Relaxed structures from a DFT study of Si2H6 adsorbed on fluorinated monoclinic HfO2(001), with 7.6 bridging F per nm²

They can include metastable forms and reference structures, such as a clean host or a free molecule. Learned potentials proposed many of the starting structures, and made any amorphous part.

A slab (F16H6Hf32O56Si2), relaxed in r2SCAN+rVV10 with the first 28 atoms held:
112
Lattice="10.179 0 0 0 10.3684 0 0 0 31" pbc="T T F"
F 4.031 1.17 5
F 9.121 1.17 5
F 4.032 6.354 5
F 9.121 6.354 5
O 4.256 3.743 5.235
O 9.346 3.743 5.235
O 4.256 8.927 5.235
O 9.346 8.927 5.235
F 1.398 0.967 5.609
F 6.487 0.967 5.609
F 1.398 6.151 5.609
F 6.488 6.151 5.609
Hf 3.034 4.912 6.149
Hf 8.123 4.912 6.149
Hf 3.034 10.096 6.149
Hf 8.123 10.096 6.149
Hf 0.001 2.387 6.374
Hf 5.09 2.387 6.374
Hf 0.001 7.572 6.374
Hf 5.09 7.572 6.374
O 1.676 3.53 6.748
O 6.765 3.53 6.748
O 1.676 8.714 6.748
O 6.765 8.714 6.748
O 3.606 1.24 7.465
O 8.695 1.24 7.466
O 3.606 6.424 7.466
O 8.695 6.424 7.465
O 4.039 3.889 7.77
O 9.125 3.889 7.773
O 4.037 9.073 7.77
O 9.127 9.073 7.769
O 0.853 1.597 8.263
O 5.942 1.598 8.263
O 0.851 6.783 8.265
O 5.943 6.781 8.264
Hf 2.461 2.774 8.665
Hf 7.547 2.776 8.668
Hf 2.46 7.957 8.664
Hf 7.55 7.958 8.666
Hf 4.706 0.227 9.113
Hf 9.797 0.226 9.112
Hf 4.712 5.409 9.116
Hf 9.796 5.41 9.114
O 1.273 4.222 9.445
O 6.358 9.402 9.45
O 6.362 4.218 9.459
O 1.268 9.4 9.45
O 3.139 1.325 10.054
O 8.228 1.326 10.055
O 3.141 6.509 10.057
O 8.228 6.509 10.058
O 3.621 3.845 10.345
O 3.614 9.031 10.344
O 8.706 9.028 10.344
O 8.707 3.849 10.354
O 0.392 0.948 10.951
O 5.488 0.956 10.95
O 0.393 6.131 10.958
O 5.486 6.135 10.959
Hf 2.052 4.941 11.286
Hf 7.149 4.951 11.303
Hf 2.048 10.126 11.287
Hf 7.143 10.132 11.283
Hf 4.302 2.403 11.735
Hf 9.385 2.402 11.737
Hf 4.286 7.582 11.733
Hf 9.381 7.581 11.74
O 0.84 3.542 12.106
O 5.923 3.562 12.133
O 0.822 8.743 12.128
O 5.903 8.753 12.121
O 2.721 1.28 12.636
O 7.798 1.291 12.64
O 2.7 6.466 12.643
O 7.8 6.478 12.651
O 3.168 3.935 12.925
O 3.157 9.116 12.928
O 8.244 9.127 12.919
O 8.262 3.948 12.951
O 10.163 1.645 13.649
O 5.069 1.662 13.667
O 5.047 6.854 13.657
O 10.141 6.854 13.672
Hf 1.677 2.761 14.004
Hf 6.76 2.781 14.024
Hf 1.662 7.959 14.023
Hf 6.738 7.971 14
Hf 3.718 0.264 14.26
Hf 8.804 0.27 14.254
Hf 3.709 5.451 14.264
Hf 8.807 5.462 14.316
F 0.29 4.174 14.707
F 5.371 4.231 14.767
F 0.29 9.425 14.755
F 5.375 9.413 14.773
O 2.492 1.421 15.183
O 7.584 1.43 15.185
O 2.48 6.61 15.19
O 7.497 6.605 15.18
F 2.731 3.987 15.391
F 7.814 3.989 15.422
F 2.737 9.172 15.397
F 7.832 9.165 15.387
H 9.747 5.732 16.329
H 9.907 8.023 16.935
Si 9.485 6.7 17.453
H 6.488 7.774 17.608
H 6.626 5.343 17.716
Si 7.248 6.619 18.139
H 0.271 6.256 18.49
H 7.223 6.689 19.625

A slab (F16H6Hf32O56Si2), relaxed in r2SCAN+rVV10 with the first 28 atoms held:
112
Lattice="10.179 0 0 0 10.3684 0 0 0 31" pbc="T T F"
F 4.031 1.17 5
F 9.121 1.17 5
F 4.032 6.354 5
F 9.121 6.354 5
O 4.256 3.743 5.235
O 9.346 3.743 5.235
O 4.256 8.927 5.235
O 9.346 8.927 5.235
F 1.398 0.967 5.609
F 6.487 0.967 5.609
F 1.398 6.151 5.609
F 6.488 6.151 5.609
Hf 3.034 4.912 6.149
Hf 8.123 4.912 6.149
Hf 3.034 10.096 6.149
Hf 8.123 10.096 6.149
Hf 0.001 2.387 6.374
Hf 5.09 2.387 6.374
Hf 0.001 7.572 6.374
Hf 5.09 7.572 6.374
O 1.676 3.53 6.748
O 6.765 3.53 6.748
O 1.676 8.714 6.748
O 6.765 8.714 6.748
O 3.606 1.24 7.465
O 8.695 1.24 7.466
O 3.606 6.424 7.466
O 8.695 6.424 7.465
O 4.037 3.889 7.77
O 9.127 3.888 7.769
O 4.038 9.073 7.771
O 9.125 9.073 7.773
O 0.852 1.597 8.264
O 5.943 1.597 8.264
O 0.854 6.781 8.262
O 5.942 6.782 8.263
Hf 2.46 2.773 8.664
Hf 7.55 2.774 8.665
Hf 2.461 7.958 8.665
Hf 7.547 7.96 8.668
Hf 4.712 0.225 9.116
Hf 9.797 0.227 9.114
Hf 4.706 5.411 9.112
Hf 9.796 5.411 9.111
O 1.272 9.404 9.447
O 1.266 4.214 9.452
O 6.358 4.217 9.45
O 6.362 9.402 9.459
O 3.142 1.325 10.056
O 8.229 1.325 10.058
O 3.139 6.51 10.054
O 8.228 6.51 10.056
O 3.613 3.847 10.344
O 8.705 3.845 10.344
O 3.62 9.03 10.345
O 8.707 9.033 10.355
O 0.394 6.136 10.949
O 0.396 0.95 10.955
O 5.486 0.951 10.958
O 5.488 6.14 10.95
Hf 2.048 4.943 11.287
Hf 7.142 4.947 11.284
Hf 2.051 10.125 11.286
Hf 7.149 10.135 11.303
Hf 4.286 2.398 11.732
Hf 9.381 2.398 11.738
Hf 4.302 7.588 11.735
Hf 9.385 7.585 11.738
O 0.817 3.567 12.133
O 5.902 3.57 12.12
O 0.837 8.729 12.111
O 5.922 8.747 12.133
O 2.7 1.281 12.641
O 7.801 1.295 12.648
O 2.722 6.465 12.636
O 7.799 6.474 12.642
O 3.155 3.931 12.927
O 8.244 3.941 12.921
O 3.167 9.118 12.926
O 8.26 9.131 12.954
O 10.168 6.819 13.648
O 5.047 1.668 13.654
O 10.146 1.665 13.664
O 5.071 6.844 13.666
Hf 1.661 2.776 14.021
Hf 6.737 2.785 14.002
Hf 1.675 7.947 14.006
Hf 6.76 7.965 14.024
Hf 3.708 0.268 14.263
Hf 8.807 0.285 14.314
Hf 3.717 5.449 14.258
Hf 8.805 5.45 14.258
F 0.281 9.349 14.715
F 0.271 4.212 14.781
F 5.365 4.224 14.774
F 5.369 9.411 14.768
O 2.482 1.43 15.187
O 7.495 1.421 15.177
O 2.495 6.61 15.184
O 7.59 6.62 15.187
F 2.727 3.994 15.395
F 7.814 3.988 15.386
F 2.725 9.176 15.392
F 7.813 9.178 15.429
H 9.823 0.683 16.258
H 9.075 2.654 17.386
H 6.207 0.28 17.49
Si 9.285 1.201 17.568
Si 7.409 0.024 18.314
H 7.711 8.942 18.359
H 0.256 0.973 18.482
H 7.155 0.496 19.702

A slab (F16H6Hf32O56Si2), relaxed in r2SCAN+rVV10 with the first 28 atoms held:
112
Lattice="10.179 0 0 0 10.3684 0 0 0 31" pbc="T T F"
F 4.031 1.17 5
F 9.121 1.17 5
F 4.032 6.354 5
F 9.121 6.354 5
O 4.256 3.743 5.235
O 9.346 3.743 5.235
O 4.256 8.927 5.235
O 9.346 8.927 5.235
F 1.398 0.967 5.609
F 6.487 0.967 5.609
F 1.398 6.151 5.609
F 6.488 6.151 5.609
Hf 3.034 4.912 6.149
Hf 8.123 4.912 6.149
Hf 3.034 10.096 6.149
Hf 8.123 10.096 6.149
Hf 0.001 2.387 6.374
Hf 5.09 2.387 6.374
Hf 0.001 7.572 6.374
Hf 5.09 7.572 6.374
O 1.676 3.53 6.748
O 6.765 3.53 6.748
O 1.676 8.714 6.748
O 6.765 8.714 6.748
O 3.606 1.24 7.465
O 8.695 1.24 7.466
O 3.606 6.424 7.466
O 8.695 6.424 7.465
O 4.037 3.889 7.769
O 9.127 3.889 7.77
O 4.036 9.074 7.772
O 9.129 9.074 7.77
O 0.854 1.597 8.265
O 5.94 1.601 8.267
O 0.852 6.782 8.263
O 5.941 6.784 8.265
Hf 2.461 2.774 8.665
Hf 7.55 2.773 8.664
Hf 2.458 7.96 8.668
Hf 7.551 7.958 8.664
Hf 4.707 0.226 9.114
Hf 9.802 0.225 9.117
Hf 4.707 5.41 9.112
Hf 9.795 5.411 9.112
O 6.361 4.219 9.446
O 6.365 9.409 9.442
O 1.268 4.216 9.45
O 1.272 9.402 9.459
O 3.138 1.325 10.06
O 8.23 1.325 10.058
O 3.139 6.511 10.055
O 8.228 6.508 10.054
O 3.616 3.844 10.343
O 8.705 3.846 10.345
O 8.711 9.028 10.342
O 3.618 9.034 10.352
O 5.48 0.942 10.96
O 0.395 0.95 10.962
O 0.397 6.138 10.95
O 5.478 6.126 10.955
Hf 2.052 4.945 11.284
Hf 7.138 4.941 11.285
Hf 2.06 10.135 11.304
Hf 7.143 10.127 11.283
Hf 4.289 2.396 11.738
Hf 9.379 2.4 11.736
Hf 4.295 7.588 11.734
Hf 9.392 7.586 11.734
O 5.92 3.545 12.116
O 0.815 3.568 12.125
O 0.832 8.746 12.131
O 5.936 8.719 12.095
O 7.791 1.284 12.647
O 2.704 6.476 12.637
O 7.811 6.464 12.635
O 2.709 1.293 12.655
O 3.156 3.941 12.918
O 8.246 3.933 12.929
O 3.171 9.134 12.95
O 8.259 9.122 12.921
O 5.065 6.843 13.646
O 5.051 1.675 13.671
O 10.135 1.671 13.666
O 10.155 6.848 13.667
Hf 1.658 2.779 14.013
Hf 6.75 2.774 14.016
Hf 6.767 7.938 13.995
Hf 1.669 7.968 14.023
Hf 3.709 5.46 14.247
Hf 3.715 0.282 14.322
Hf 8.798 0.264 14.261
Hf 8.81 5.445 14.261
F 5.408 4.286 14.704
F 5.389 9.361 14.691
F 0.294 4.232 14.777
F 0.281 9.417 14.765
O 2.422 1.424 15.191
O 7.553 1.41 15.195
O 2.487 6.615 15.184
O 7.576 6.595 15.181
F 2.765 3.984 15.388
F 7.837 3.971 15.399
F 2.728 9.171 15.421
F 7.828 9.159 15.385
H 4.732 0.44 16.384
H 5.155 2.784 16.523
Si 5.083 1.547 17.333
H 7.704 10.169 17.84
H 8.074 2.19 18.115
H 3.935 1.651 18.264
Si 7.137 1.067 18.356
H 6.918 0.932 19.82

A slab (F16H6Hf32O56Si2), relaxed in r2SCAN+rVV10 with the first 28 atoms held:
112
Lattice="10.179 0 0 0 10.3684 0 0 0 31" pbc="T T F"
F 4.031 1.17 5
F 9.121 1.17 5
F 4.032 6.354 5
F 9.121 6.354 5
O 4.256 3.743 5.235
O 9.346 3.743 5.235
O 4.256 8.927 5.235
O 9.346 8.927 5.235
F 1.398 0.967 5.609
F 6.487 0.967 5.609
F 1.398 6.151 5.609
F 6.488 6.151 5.609
Hf 3.034 4.912 6.149
Hf 8.123 4.912 6.149
Hf 3.034 10.096 6.149
Hf 8.123 10.096 6.149
Hf 0.001 2.387 6.374
Hf 5.09 2.387 6.374
Hf 0.001 7.572 6.374
Hf 5.09 7.572 6.374
O 1.676 3.53 6.748
O 6.765 3.53 6.748
O 1.676 8.714 6.748
O 6.765 8.714 6.748
O 3.606 1.24 7.465
O 8.695 1.24 7.466
O 3.606 6.424 7.466
O 8.695 6.424 7.465
O 4.034 3.89 7.774
O 9.132 3.889 7.769
O 4.038 9.071 7.766
O 9.127 9.073 7.766
O 0.85 1.601 8.262
O 5.943 1.599 8.262
O 0.856 6.779 8.266
O 5.937 6.785 8.27
Hf 2.454 2.781 8.669
Hf 7.552 2.775 8.662
Hf 2.464 7.957 8.666
Hf 7.55 7.955 8.658
Hf 4.709 0.225 9.108
Hf 9.791 0.228 9.108
Hf 4.704 5.409 9.119
Hf 9.812 5.404 9.12
O 6.364 4.228 9.434
O 1.267 9.401 9.441
O 6.359 9.4 9.441
O 1.28 4.221 9.473
O 3.135 1.325 10.05
O 8.226 1.323 10.052
O 3.132 6.508 10.083
O 8.233 6.508 10.055
O 8.712 3.842 10.336
O 3.616 9.021 10.333
O 8.698 9.029 10.336
O 3.619 3.853 10.354
O 5.472 0.934 10.949
O 0.401 0.957 10.94
O 0.396 6.132 10.969
O 5.474 6.118 10.967
Hf 7.14 4.931 11.279
Hf 2.073 4.955 11.336
Hf 2.063 10.144 11.259
Hf 7.125 10.119 11.282
Hf 4.292 2.41 11.737
Hf 9.395 2.401 11.729
Hf 9.348 7.571 11.715
Hf 4.282 7.569 11.752
O 5.949 3.514 12.081
O 0.841 3.558 12.129
O 5.902 8.731 12.12
O 0.796 8.764 12.108
O 2.709 1.285 12.632
O 7.815 1.27 12.627
O 7.779 6.457 12.635
O 2.673 6.499 12.724
O 8.263 3.928 12.908
O 3.143 9.137 12.888
O 8.237 9.104 12.921
O 3.2 3.925 12.956
O 5.08 1.63 13.64
O 10.124 6.861 13.638
O 10.153 1.662 13.656
O 5.038 6.86 13.67
Hf 1.613 7.996 13.908
Hf 6.787 2.732 13.985
Hf 1.681 2.772 14.009
Hf 6.751 7.949 14.032
Hf 3.723 0.264 14.241
Hf 8.808 0.256 14.248
Hf 8.796 5.439 14.254
Hf 3.813 5.443 14.431
F 5.418 4.144 14.658
F 0.283 4.239 14.743
F 0.301 9.429 14.736
F 5.381 9.418 14.747
O 2.492 1.398 15.173
O 7.584 1.4 15.179
O 7.578 6.6 15.18
O 2.279 6.586 15.276
F 2.74 9.099 15.332
F 2.676 3.963 15.407
F 7.839 3.964 15.37
F 7.842 9.16 15.39
H 4.362 5.804 16.181
Si 2.154 6.706 16.968
H 0.903 7.522 17.096
H 4.877 8.35 17.076
H 1.849 5.355 17.488
Si 3.974 7.692 18.05
H 4.719 6.662 18.81
H 3.491 8.729 19.006
